Relaxed surfaces of C41Si39 (Pm)

Miller indices refer to the conventional cell with roughly a = 5.3 Å, b = 15.3 Å, c = 10.0 Å, beta = 90.0°. A slab's termination, or an adsorbate's site, needn't be the most stable one. Unless it was free, the lattice is the bulk crystal's, which may come from another functional.

A (010) slab (41 C and 39 Si atoms), relaxed in r2SCAN with the first 32 atoms held:
80
Lattice="5.3084 0 0 -0.0015 10.0372 0 0 0 27.7118" pbc="T T F"
Si 0.881 1.884 11.44
C 2.653 2.51 11.45
C 4.427 5.01 11.449
Si 2.646 9.409 11.439
C 0.872 10.033 11.41
Si 2.655 4.392 11.452
Si 4.423 6.901 11.45
C 2.652 7.528 11.453
Si 3.535 1.882 12.986
C -0.001 2.507 12.984
Si 0.001 4.39 12.987
C 1.772 5.013 12.989
Si 1.77 6.901 12.988
C -0.001 7.529 12.986
Si 5.3 9.411 12.972
C 3.527 10.031 12.981
Si 0.882 1.881 14.525
C 2.653 2.509 14.525
Si 2.655 4.392 14.525
C 4.427 5.013 14.525
Si 4.424 6.903 14.525
C 2.653 7.529 14.525
Si 2.649 9.41 14.525
C 0.875 10.03 14.525
Si 3.535 1.882 16.064
C -0.001 2.507 16.065
Si 0.001 4.39 16.063
C 1.772 5.013 16.061
Si 1.77 6.901 16.061
C -0.001 7.529 16.064
Si 5.3 9.411 16.078
C 3.527 10.031 16.069
C 0.037 2.588 6.753
C 1.679 5.204 6.892
Si 0.153 4.319 7.006
C 0.017 7.881 7.006
Si 3.84 1.737 7.1
Si 1.548 6.938 7.137
C 3.936 10.008 7.169
C 5.195 9.293 7.319
Si 0.885 1.879 8.237
C 0.885 9.996 8.217
C 2.649 2.518 8.305
Si 2.642 4.429 8.292
C 4.397 5.059 8.318
Si 4.408 6.945 8.323
C 2.674 7.553 8.422
Si 2.677 9.392 8.354
C 3.514 0.001 9.924
Si 3.538 1.886 9.902
C 0.014 2.496 9.87
Si 0.004 4.385 9.898
C 1.779 5 9.904
Si 1.757 6.889 9.939
C 5.295 7.524 9.914
Si 5.289 9.405 9.896
Si 0.884 1.879 17.596
C 2.66 2.503 17.615
Si 2.665 4.387 17.595
C 4.44 5.009 17.599
Si 4.421 6.897 17.594
C 2.643 7.52 17.614
Si 2.636 9.404 17.6
C 0.864 10.029 17.607
C 3.538 0.011 19.173
Si 3.528 1.891 19.218
C 5.287 2.532 19.156
Si 0.01 4.406 19.18
C 1.765 5.029 19.168
Si 1.775 6.909 19.217
C 0.016 7.55 19.155
Si 5.292 9.425 19.186
Si 1.067 1.789 20.442
Si 4.236 6.808 20.439
Si 2.828 4.279 20.483
Si 2.473 9.297 20.486
C 0.902 0.06 20.632
C 4.401 5.078 20.626
C 2.647 2.542 20.721
C 2.655 7.56 20.72

A (100) slab (82 C and 78 Si atoms), relaxed in r2SCAN with the first 70 atoms held:
160
Lattice="10.0372 0 0 0 15.3298 0 0 0 23.6648" pbc="T T F"
C 2.496 1.513 10.397
Si 4.402 1.518 10.396
C 7.533 1.531 10.401
Si 9.4 1.475 10.417
C 2.51 4.59 10.397
Si 4.391 4.592 10.4
C 7.528 4.593 10.398
Si 9.409 4.579 10.391
C 2.509 7.665 10.398
Si 4.391 7.665 10.4
C 7.528 7.665 10.398
Si 9.41 7.665 10.394
C 2.51 10.74 10.397
Si 4.391 10.738 10.4
C 7.528 10.737 10.398
Si 9.409 10.751 10.391
C 2.496 13.817 10.397
Si 4.402 13.812 10.396
C 7.533 13.799 10.401
Si 9.4 13.855 10.417
Si 1.851 0 11.327
C 10.032 3.036 11.258
Si 1.881 3.051 11.277
Si 1.881 6.126 11.279
C 10.03 6.121 11.273
Si 1.881 9.204 11.279
C 10.03 9.209 11.273
Si 1.881 12.278 11.277
C 10.032 12.294 11.258
C 9.967 0 11.496
C 5.046 1.516 12.169
Si 6.952 1.512 12.176
C 5.01 4.589 12.172
Si 6.9 4.59 12.168
C 5.012 7.665 12.172
Si 6.902 7.665 12.17
C 5.01 10.741 12.172
Si 6.9 10.74 12.168
C 5.046 13.814 12.169
Si 6.952 13.817 12.176
Si 4.411 0 13.05
Si 9.406 2.992 13.042
Si 9.41 6.112 13.046
Si 9.41 9.218 13.046
Si 9.406 12.338 13.042
C 2.542 0 13.054
C 7.734 0 13.058
C 9.409 0 13.072
C 2.5 3.039 13.053
Si 4.394 3.047 13.054
C 7.532 3.059 13.053
C 2.506 6.124 13.052
Si 4.39 6.127 13.054
C 7.529 6.126 13.052
C 2.506 9.205 13.052
Si 4.39 9.203 13.054
C 7.529 9.204 13.052
C 2.5 12.29 13.053
Si 4.394 12.283 13.054
C 7.532 12.271 13.053
C 9.968 1.338 13.874
Si 1.857 1.488 13.928
C 10.032 4.55 13.926
Si 1.883 4.58 13.934
Si 1.88 7.665 13.934
C 10.029 7.665 13.929
Si 1.883 10.749 13.934
C 10.032 10.78 13.926
Si 1.857 13.842 13.928
C 9.968 13.992 13.874
C 5.195 1.509 7.019
C 5.09 4.582 6.977
Si 6.808 4.584 7.042
C 5.093 7.665 6.979
Si 6.808 7.665 7.041
C 5.09 10.748 6.977
Si 6.808 10.746 7.042
C 5.195 13.821 7.019
Si 6.913 1.506 7.095
Si 6.913 13.824 7.095
Si 4.381 0 7.643
Si 4.349 3.031 7.614
C 7.686 3.072 7.634
Si 4.325 6.124 7.614
C 7.664 6.124 7.605
Si 4.325 9.206 7.614
C 7.664 9.206 7.605
Si 4.349 12.299 7.614
C 7.686 12.258 7.634
C 2.585 0 7.718
C 7.868 0 7.736
C 2.482 3.018 7.807
Si 9.52 2.961 7.849
C 2.487 6.12 7.776
C 2.487 9.21 7.776
C 2.482 12.312 7.807
Si 9.52 12.369 7.849
Si 9.504 6.099 7.862
Si 9.504 9.231 7.862
C 9.312 0 8.178
Si 1.937 1.436 8.546
Si 1.937 13.894 8.546
C 9.991 1.28 8.573
C 0.047 4.536 8.625
Si 1.94 4.584 8.568
C 0.039 7.665 8.616
Si 1.943 7.665 8.559
Si 1.94 10.746 8.568
C 0.047 10.794 8.625
C 9.991 14.05 8.573
C 5.033 0 9.519
C 5.001 3.057 9.505
Si 6.87 3.062 9.524
C 5.003 6.128 9.505
Si 6.865 6.128 9.527
C 5.003 9.202 9.505
Si 6.865 9.202 9.527
C 5.001 12.273 9.505
Si 6.87 12.268 9.524
Si 6.871 0 9.57
C 5.104 0 14.79
C 5.068 3.062 14.818
C 5.065 6.13 14.821
C 5.065 9.2 14.821
C 5.068 12.268 14.818
Si 7.006 0 14.865
Si 6.966 3.064 14.882
Si 6.964 6.129 14.884
Si 6.964 9.201 14.884
Si 6.966 12.266 14.882
Si 4.525 1.52 15.607
Si 4.503 4.593 15.601
Si 4.501 7.665 15.605
Si 4.503 10.737 15.601
Si 4.525 13.81 15.607
C 7.51 1.532 15.677
C 7.513 4.596 15.67
C 7.512 7.665 15.669
C 7.513 10.734 15.67
C 7.51 13.798 15.677
C 2.673 1.513 15.841
Si 9.348 1.492 15.798
C 2.662 4.591 15.849
Si 9.351 4.585 15.801
Si 9.351 7.665 15.817
C 2.662 10.738 15.849
Si 9.351 10.745 15.801
C 2.673 13.817 15.841
Si 9.348 13.837 15.798
C 2.658 7.665 15.853
Si 1.801 0 16.441
C 0.09 3.037 16.393
Si 1.802 3.046 16.38
C 0.079 6.122 16.449
Si 1.792 6.125 16.41
C 0.079 9.208 16.449
Si 1.792 9.204 16.41
C 0.09 12.292 16.393
Si 1.802 12.284 16.38
C 0.087 0 16.504

A (001) slab (82 C and 78 Si atoms), relaxed in r2SCAN with the first 80 atoms held:
160
Lattice="5.3084 0 0 0 15.3298 0 0 0 31.9381" pbc="T T F"
Si 1.771 3.058 11.911
Si 4.425 4.59 11.909
Si 1.771 6.128 11.909
Si 4.426 7.665 11.911
Si 1.771 9.201 11.909
Si 4.425 10.74 11.909
Si 1.771 12.272 11.911
Si 1.754 0 11.962
Si 4.432 1.512 11.96
Si 4.432 13.817 11.96
C 2.657 1.531 12.541
C 0.001 3.059 12.54
C 2.654 4.593 12.536
C 0 6.126 12.537
C 2.654 7.665 12.537
C 0 9.204 12.537
C 2.654 10.737 12.536
C 0.001 12.271 12.54
C 2.657 13.799 12.541
C 0.006 0 12.742
C 0.019 0 14.418
Si 2.673 1.475 14.408
Si 5.298 2.992 14.414
Si 2.647 4.579 14.417
Si 5.302 6.112 14.419
Si 2.65 7.665 14.418
Si 5.302 9.218 14.419
Si 2.647 10.751 14.417
Si 5.298 12.338 14.414
Si 2.673 13.855 14.408
C 3.752 0 14.976
C 0.821 1.338 14.977
C 3.514 3.036 15.04
C 0.874 4.55 15.041
C 3.529 6.121 15.039
C 0.876 7.665 15.038
C 3.529 9.209 15.039
C 0.874 10.78 15.041
C 3.514 12.294 15.04
C 0.821 13.992 14.977
Si 3.583 0 16.897
Si 0.875 1.488 16.903
Si 3.532 3.051 16.927
Si 0.881 4.58 16.929
Si 3.535 6.126 16.927
Si 0.882 7.665 16.926
Si 3.535 9.204 16.927
Si 0.881 10.749 16.929
Si 3.532 12.278 16.927
Si 0.875 13.842 16.903
C 2.653 1.513 17.542
C 0 3.039 17.546
C 0 12.29 17.546
C 2.653 13.817 17.542
C 0.001 0 17.588
C 2.653 4.59 17.556
C 5.308 6.124 17.552
C 2.653 7.665 17.554
C 5.308 9.205 17.552
C 2.653 10.74 17.556
Si 2.651 1.518 19.447
Si 0.001 3.047 19.44
Si 2.655 4.592 19.437
Si 0.001 6.127 19.436
Si 2.655 7.665 19.437
Si 0.001 9.203 19.436
Si 2.655 10.738 19.437
Si 0.001 12.283 19.44
Si 2.651 13.812 19.447
Si 5.305 0 19.457
C 1.75 0 20.096
C 4.424 1.516 20.092
C 1.771 3.058 20.058
C 4.427 4.589 20.055
C 1.772 6.129 20.058
C 4.427 7.665 20.058
C 1.772 9.201 20.058
C 4.427 10.741 20.055
C 1.771 12.272 20.058
C 4.424 13.814 20.092
Si 0.901 4.586 6.641
Si 0.902 7.665 6.628
Si 0.901 10.743 6.641
Si 0.911 1.528 6.654
Si 0.911 13.802 6.654
Si 3.585 6.13 7.231
Si 3.585 9.2 7.231
Si 3.588 0 7.258
Si 3.585 3.059 7.252
Si 3.585 12.271 7.252
C 0.043 6.129 7.444
C 0.043 9.201 7.444
C 0.045 0 7.467
C 2.658 1.528 7.493
C 0.043 3.056 7.463
C 2.657 4.595 7.463
C 2.657 7.665 7.456
C 2.657 10.735 7.463
C 0.043 12.273 7.463
C 2.658 13.802 7.493
Si 5.303 0 9.386
Si 2.659 1.525 9.444
Si 5.302 3.055 9.384
Si 2.658 4.596 9.411
Si 5.303 6.129 9.364
Si 2.659 7.665 9.406
Si 5.303 9.2 9.364
Si 2.658 10.733 9.411
Si 5.302 12.275 9.384
Si 2.659 13.805 9.444
C 1.747 0 10.048
C 1.765 3.064 10.013
C 4.433 4.595 10.022
C 1.765 6.131 10.003
C 4.433 7.665 10.019
C 1.765 9.199 10.003
C 4.433 10.735 10.022
C 1.765 12.266 10.013
C 4.438 1.517 10.06
C 4.438 13.812 10.06
Si 4.453 1.53 21.933
Si 1.797 3.041 21.928
Si 1.754 6.123 21.909
Si 1.754 9.207 21.909
Si 1.797 12.288 21.928
Si 4.453 13.8 21.933
Si 4.406 7.665 22.037
Si 1.771 0 22.062
Si 4.424 4.568 22.053
Si 4.424 10.761 22.053
C 0.026 6.12 22.548
C 0.026 9.21 22.548
C 5.21 0 22.629
C 2.716 1.551 22.609
C 0.072 3.006 22.552
C 0.072 12.324 22.552
C 2.716 13.779 22.609
C 2.534 4.587 22.689
C 2.529 7.665 22.674
C 2.534 10.743 22.689
C 4.699 0 24.195
C 1.793 4.52 24.281
Si 0.641 6.097 24.339
C 1.826 7.665 24.271
Si 0.641 9.233 24.339
C 1.793 10.81 24.281
Si 0.574 2.934 24.4
Si 0.574 12.395 24.4
Si 3.378 1.51 24.489
Si 3.378 13.82 24.489
C 0.826 0 24.827
C 1.521 1.249 24.855
C 1.521 14.081 24.855
Si 3.461 4.552 25.119
Si 3.499 7.665 25.13
Si 3.461 10.778 25.119
C 4.231 2.969 25.201
C 4.231 12.36 25.201
C 4.358 6.104 25.293
C 4.358 9.226 25.293
